Relaxed structures from a DFT study of gaseous GaMe2(OEt); name: ethoxodimethylgallium

They can include metastable forms and fragments. An ion may have rearranged or come apart. Learned potentials proposed many of the starting structures.

The neutral form of GaMe2(OEt) (4 C, 1 Ga, 11 H and 1 O atoms, singlet), relaxed in ωB97X-D3(BJ):
17
pbc="F F F"
Ga -0.473 -0.528 0.834
C 0.671 -1.942 0.097
H 1.608 -1.519 -0.301
H 0.926 -2.701 0.851
H 0.162 -2.446 -0.74
C -1.285 -0.356 2.603
H -0.507 -0.216 3.371
H -1.846 -1.266 2.872
H -1.967 0.506 2.638
C 1.013 1.687 -1.545
C -0.307 0.927 -1.565
O -0.874 0.83 -0.276
H 0.872 2.687 -1.106
H 1.763 1.151 -0.937
H 1.421 1.805 -2.562
H -0.149 -0.073 -2.016
H -1.027 1.455 -2.218

The cation of GaMe2(OEt) (4 C, 1 Ga, 11 H and 1 O atoms, charge +1, doublet), relaxed in ωB97X-D3(BJ):
17
pbc="F F F"
Ga -0.472 -0.91 0.719
C 0.585 -2.409 0.135
H 0.031 -2.976 -0.629
H 1.531 -2.064 -0.309
H 0.81 -3.073 0.982
C -1.422 0.127 2.034
H -1.003 1.143 2.1
H -1.354 -0.351 3.022
H -2.481 0.208 1.746
C 1.133 1.525 -0.839
C -0.111 1.092 -1.582
O -0.846 0.083 -1.006
H 0.881 1.913 0.161
H 1.847 0.691 -0.744
H 1.64 2.333 -1.387
H 0.075 0.752 -2.632
H -0.845 1.915 -1.77

The anion of GaMe2(OEt) (4 C, 1 Ga, 11 H and 1 O atoms, charge -1, doublet), relaxed in ωB97X-D3(BJ):
17
pbc="F F F"
Ga 0.803 -1.15 0.091
C 2.15 0.083 -0.803
H 3.16 -0.363 -0.768
H 1.907 0.285 -1.86
H 2.182 1.051 -0.266
C 1.272 -1.624 2
H 0.471 -2.215 2.474
H 1.407 -0.696 2.588
H 2.208 -2.207 2.054
C -2.595 1.237 -0.54
C -1.302 0.49 -0.875
O -0.832 -0.199 0.233
H -3.367 0.526 -0.202
H -2.418 1.955 0.278
H -2.983 1.79 -1.416
H -1.504 -0.192 -1.734
H -0.558 1.23 -1.254
